Relaxed structures from a DFT study of these cases:
- I in place of one Ru atom in the top plane of the Ru(10-10) surface
- I in place of one Ru atom 0.7 Å below the Ru(10-10) surface
- I in place of one Ru atom 3.0 Å below the Ru(10-10) surface
- I in place of one Ru atom 4.6 Å below the Ru(10-10) surface

They can include metastable forms, forms that only their symmetry keeps from distorting, and reference structures, such as a clean host or a free molecule. Many lattices were held, and may come from another functional. Learned potentials proposed many of the starting structures, and made any amorphous part.

A slab (1 I and 59 Ru atoms), relaxed in rev-vdW-DF2 with the first 18 atoms held:
60
Lattice="8.127 0 0 0 8.5463 0 0 0 23.7" pbc="T T F"
Ru 1.355 1.068 5.5
Ru 4.064 1.068 5.5
Ru 6.772 1.068 5.5
Ru 1.355 5.341 5.5
Ru 4.064 5.341 5.5
Ru 6.772 5.341 5.5
Ru 0 3.205 6.282
Ru 2.709 3.205 6.282
Ru 5.418 3.205 6.282
Ru 0 7.478 6.282
Ru 2.709 7.478 6.282
Ru 5.418 7.478 6.282
Ru 0 1.068 7.846
Ru 2.709 1.068 7.846
Ru 5.418 1.068 7.846
Ru 0 5.341 7.846
Ru 2.709 5.341 7.846
Ru 5.418 5.341 7.846
Ru 1.355 3.204 8.597
Ru 4.062 3.203 8.595
Ru 6.773 3.203 8.595
Ru 1.355 7.477 8.598
Ru 4.061 7.478 8.595
Ru 6.775 7.478 8.594
Ru 1.354 1.06 10.18
Ru 4.062 1.071 10.18
Ru 6.774 1.071 10.179
Ru 1.353 5.344 10.182
Ru 4.062 5.336 10.176
Ru 6.771 5.336 10.176
Ru 5.416 3.202 10.949
Ru 2.71 3.199 10.958
Ru 8.124 3.202 10.957
Ru 2.72 7.482 10.967
Ru 5.417 7.482 10.953
Ru 8.114 7.483 10.967
Ru 5.42 1.078 12.548
Ru 8.125 1.063 12.548
Ru 0 5.342 12.535
Ru 2.71 5.339 12.537
Ru 5.415 5.344 12.529
Ru 2.716 1.061 12.552
Ru 1.355 3.197 13.293
Ru 4.058 3.207 13.323
Ru 6.778 3.22 13.319
Ru 1.352 7.462 13.312
Ru 4.074 7.471 13.282
Ru 6.767 7.474 13.273
Ru 6.753 1.068 14.843
Ru 4.094 5.332 14.822
Ru 6.727 5.334 14.822
Ru 4.093 1.043 14.852
Ru 1.35 1.076 14.866
Ru 1.353 5.295 14.864
Ru 0.01 3.2 15.548
Ru 5.415 3.231 15.543
Ru 2.645 7.447 15.54
Ru 2.701 3.191 15.551
Ru 0.062 7.443 15.569
I 5.613 8.032 16.753

A slab (1 I and 59 Ru atoms), relaxed in rev-vdW-DF2 with the first 18 atoms held:
60
Lattice="8.127 0 0 0 8.5463 0 0 0 23.7" pbc="T T F"
Ru 1.355 1.068 5.5
Ru 4.064 1.068 5.5
Ru 6.772 1.068 5.5
Ru 1.355 5.341 5.5
Ru 4.064 5.341 5.5
Ru 6.772 5.341 5.5
Ru 0 3.205 6.282
Ru 2.709 3.205 6.282
Ru 5.418 3.205 6.282
Ru 0 7.478 6.282
Ru 2.709 7.478 6.282
Ru 5.418 7.478 6.282
Ru 0 1.068 7.846
Ru 2.709 1.068 7.846
Ru 5.418 1.068 7.846
Ru 0 5.341 7.846
Ru 2.709 5.341 7.846
Ru 5.418 5.341 7.846
Ru 1.355 3.206 8.596
Ru 4.062 3.206 8.595
Ru 6.774 3.206 8.595
Ru 1.355 7.479 8.598
Ru 4.061 7.478 8.595
Ru 6.775 7.478 8.594
Ru 1.354 1.066 10.183
Ru 4.063 1.074 10.176
Ru 6.772 1.074 10.176
Ru 1.355 5.349 10.18
Ru 4.062 5.339 10.18
Ru 6.775 5.338 10.18
Ru 5.417 3.208 10.949
Ru 2.711 3.209 10.958
Ru 8.124 3.208 10.957
Ru 2.721 7.474 10.967
Ru 5.418 7.475 10.953
Ru 8.115 7.474 10.967
Ru 0.001 1.068 12.535
Ru 2.711 1.071 12.537
Ru 5.416 1.066 12.529
Ru 5.421 5.332 12.548
Ru 8.125 5.348 12.547
Ru 2.716 5.349 12.551
Ru 1.356 3.213 13.293
Ru 4.058 3.204 13.322
Ru 6.779 3.19 13.319
Ru 1.354 7.494 13.311
Ru 4.074 7.486 13.282
Ru 6.767 7.483 13.274
Ru 4.095 1.079 14.823
Ru 6.727 1.076 14.822
Ru 6.755 5.344 14.845
Ru 1.352 1.115 14.862
Ru 1.353 5.335 14.866
Ru 4.094 5.366 14.852
Ru 0.011 3.21 15.549
Ru 5.415 3.18 15.544
Ru 2.646 7.511 15.542
Ru 2.702 3.22 15.551
Ru 0.063 7.513 15.565
I 5.57 6.918 16.747

A slab (1 I and 59 Ru atoms), relaxed in rev-vdW-DF2 with the first 18 atoms held:
60
Lattice="8.127 0 0 0 8.5463 0 0 0 23.7" pbc="T T F"
Ru 1.355 1.068 5.5
Ru 4.064 1.068 5.5
Ru 6.772 1.068 5.5
Ru 1.355 5.341 5.5
Ru 4.064 5.341 5.5
Ru 6.772 5.341 5.5
Ru 0 3.205 6.282
Ru 2.709 3.205 6.282
Ru 5.418 3.205 6.282
Ru 0 7.478 6.282
Ru 2.709 7.478 6.282
Ru 5.418 7.478 6.282
Ru 0 1.068 7.846
Ru 2.709 1.068 7.846
Ru 5.418 1.068 7.846
Ru 0 5.341 7.846
Ru 2.709 5.341 7.846
Ru 5.418 5.341 7.846
Ru 1.354 3.207 8.597
Ru 4.064 3.204 8.598
Ru 6.772 3.204 8.598
Ru 1.355 7.478 8.596
Ru 4.062 7.479 8.595
Ru 6.774 7.479 8.595
Ru 1.355 1.063 10.17
Ru 4.064 1.072 10.182
Ru 6.773 1.072 10.182
Ru 1.354 5.348 10.184
Ru 4.065 5.336 10.179
Ru 6.77 5.337 10.179
Ru 2.712 3.203 10.954
Ru 5.418 3.201 10.964
Ru 8.124 3.203 10.954
Ru 2.723 7.482 10.965
Ru 5.418 7.482 10.956
Ru 8.113 7.482 10.965
Ru 2.718 1.071 12.545
Ru 8.119 1.071 12.545
Ru 2.719 5.343 12.535
Ru 5.419 5.342 12.543
Ru 8.118 5.343 12.535
Ru 5.418 1.076 12.561
Ru 1.355 3.199 13.292
Ru 4.061 3.206 13.336
Ru 6.775 3.207 13.336
Ru 1.355 7.475 13.304
Ru 4.08 7.476 13.292
Ru 6.757 7.476 13.292
Ru 4.067 1.045 14.839
Ru 6.77 1.045 14.839
Ru 1.355 5.309 14.848
Ru 4.092 5.355 14.833
Ru 6.745 5.355 14.833
Ru 1.355 1.118 14.86
Ru 0.065 7.468 15.505
Ru 2.645 7.467 15.505
Ru 0.033 3.241 15.567
Ru 2.677 3.241 15.568
Ru 5.418 3.296 15.582
I 5.419 1.144 17.198

A slab (1 I and 59 Ru atoms), relaxed in rev-vdW-DF2 with the first 18 atoms held:
60
Lattice="8.127 0 0 0 8.5463 0 0 0 23.7" pbc="T T F"
Ru 1.355 1.068 5.5
Ru 4.064 1.068 5.5
Ru 6.772 1.068 5.5
Ru 1.355 5.341 5.5
Ru 4.064 5.341 5.5
Ru 6.772 5.341 5.5
Ru 0 3.205 6.282
Ru 2.709 3.205 6.282
Ru 5.418 3.205 6.282
Ru 0 7.478 6.282
Ru 2.709 7.478 6.282
Ru 5.418 7.478 6.282
Ru 0 1.068 7.846
Ru 2.709 1.068 7.846
Ru 5.418 1.068 7.846
Ru 0 5.341 7.846
Ru 2.709 5.341 7.846
Ru 5.418 5.341 7.846
Ru 1.355 3.204 8.592
Ru 4.064 3.203 8.599
Ru 6.771 3.203 8.599
Ru 1.355 7.479 8.592
Ru 4.064 7.48 8.599
Ru 6.771 7.48 8.599
Ru 1.355 1.068 10.177
Ru 4.051 1.068 10.195
Ru 6.785 1.068 10.195
Ru 1.355 5.341 10.176
Ru 4.062 5.342 10.185
Ru 6.774 5.342 10.184
Ru 0.005 3.205 10.948
Ru 2.704 3.206 10.949
Ru 5.418 3.206 10.949
Ru 0.005 7.477 10.948
Ru 2.704 7.477 10.949
Ru 5.418 7.477 10.949
Ru 2.71 1.068 12.531
Ru 8.126 1.068 12.53
Ru 5.418 5.341 12.537
Ru 5.418 1.068 12.553
Ru 0.014 5.341 12.551
Ru 2.696 5.341 12.552
Ru 1.355 3.176 13.332
Ru 4.054 3.22 13.293
Ru 6.783 3.22 13.293
Ru 1.354 7.506 13.332
Ru 4.053 7.462 13.293
Ru 6.783 7.462 13.293
Ru 4.107 1.068 14.827
Ru 6.729 1.068 14.827
Ru 1.355 5.341 14.844
Ru 4.058 5.341 14.873
Ru 6.779 5.341 14.873
Ru 2.723 3.201 15.521
Ru 5.418 3.2 15.539
Ru 8.113 3.201 15.521
Ru 2.723 7.482 15.521
Ru 5.418 7.482 15.538
Ru 8.113 7.482 15.521
I 1.356 1.068 16.731

A slab (1 I and 59 Ru atoms), relaxed in rev-vdW-DF2 with the first 18 atoms held:
60
Lattice="8.127 0 0 0 8.5463 0 0 0 23.7" pbc="T T F"
Ru 1.355 1.068 5.5
Ru 4.064 1.068 5.5
Ru 6.772 1.068 5.5
Ru 1.355 5.341 5.5
Ru 4.064 5.341 5.5
Ru 6.772 5.341 5.5
Ru 0 3.205 6.282
Ru 2.709 3.205 6.282
Ru 5.418 3.205 6.282
Ru 0 7.478 6.282
Ru 2.709 7.478 6.282
Ru 5.418 7.478 6.282
Ru 0 1.068 7.846
Ru 2.709 1.068 7.846
Ru 5.418 1.068 7.846
Ru 0 5.341 7.846
Ru 2.709 5.341 7.846
Ru 5.418 5.341 7.846
Ru 1.361 3.209 8.591
Ru 4.063 3.212 8.606
Ru 6.766 3.209 8.591
Ru 1.361 7.474 8.591
Ru 4.063 7.471 8.606
Ru 6.766 7.474 8.591
Ru 1.399 1.068 10.131
Ru 6.727 1.068 10.131
Ru 4.063 1.068 10.198
Ru 1.371 5.341 10.184
Ru 4.064 5.341 10.198
Ru 6.756 5.341 10.184
Ru 0 3.262 10.92
Ru 0 7.42 10.92
Ru 2.704 3.208 10.978
Ru 5.423 3.208 10.978
Ru 2.704 7.474 10.978
Ru 5.423 7.474 10.978
I 0 1.068 12.525
Ru 2.782 1.068 12.572
Ru 5.345 1.068 12.572
Ru 0.001 5.341 12.567
Ru 2.716 5.341 12.555
Ru 5.412 5.341 12.555
Ru 4.064 3.217 13.345
Ru 4.064 7.465 13.345
Ru 1.388 3.258 13.374
Ru 6.74 3.258 13.374
Ru 1.388 7.424 13.374
Ru 6.74 7.424 13.374
Ru 4.063 1.067 14.901
Ru 1.368 5.341 14.915
Ru 4.064 5.34 14.898
Ru 6.76 5.341 14.915
Ru 1.384 1.068 15.007
Ru 6.743 1.068 15.006
Ru -0.001 3.221 15.587
Ru 2.711 3.209 15.611
Ru 5.416 3.209 15.611
Ru 0 7.461 15.587
Ru 2.711 7.472 15.611
Ru 5.416 7.472 15.611

A slab (1 I and 59 Ru atoms), relaxed in rev-vdW-DF2 with the first 18 atoms held:
60
Lattice="8.127 0 0 0 8.5463 0 0 0 23.7" pbc="T T F"
Ru 1.355 1.068 5.5
Ru 4.064 1.068 5.5
Ru 6.772 1.068 5.5
Ru 1.355 5.341 5.5
Ru 4.064 5.341 5.5
Ru 6.772 5.341 5.5
Ru 0 3.205 6.282
Ru 2.709 3.205 6.282
Ru 5.418 3.205 6.282
Ru 0 7.478 6.282
Ru 2.709 7.478 6.282
Ru 5.418 7.478 6.282
Ru 0 1.068 7.846
Ru 2.709 1.068 7.846
Ru 5.418 1.068 7.846
Ru 0 5.341 7.846
Ru 2.709 5.341 7.846
Ru 5.418 5.341 7.846
Ru 1.377 7.478 8.529
Ru 6.75 7.478 8.529
Ru 1.355 3.205 8.583
Ru 4.063 3.205 8.612
Ru 6.772 3.205 8.583
Ru 4.063 7.478 8.621
Ru 1.383 1.122 10.176
Ru 4.063 1.078 10.212
Ru 6.743 1.122 10.176
Ru 1.383 5.287 10.176
Ru 4.063 5.331 10.212
Ru 6.743 5.287 10.176
Ru -0.001 3.204 10.99
Ru 2.712 3.205 10.999
Ru 5.414 3.205 10.999
Ru 2.78 7.478 10.979
Ru 5.345 7.478 10.98
I 8.126 7.478 10.997
Ru 2.697 1.074 12.58
Ru 5.427 1.074 12.58
Ru 8.126 1.123 12.638
Ru 2.697 5.335 12.58
Ru 5.427 5.334 12.58
Ru 8.126 5.286 12.637
Ru 4.061 3.204 13.347
Ru 1.372 3.204 13.37
Ru 6.752 3.204 13.37
Ru 1.393 7.477 13.437
Ru 4.062 7.478 13.354
Ru 6.731 7.477 13.437
Ru 1.36 1.081 14.929
Ru 4.062 1.082 14.916
Ru 6.765 1.081 14.929
Ru 1.359 5.327 14.929
Ru 4.062 5.327 14.916
Ru 6.765 5.327 14.929
Ru 2.715 3.204 15.613
Ru 5.409 3.204 15.613
Ru 8.125 3.204 15.613
Ru 2.716 7.477 15.596
Ru 5.408 7.477 15.596
Ru 8.125 7.477 15.623
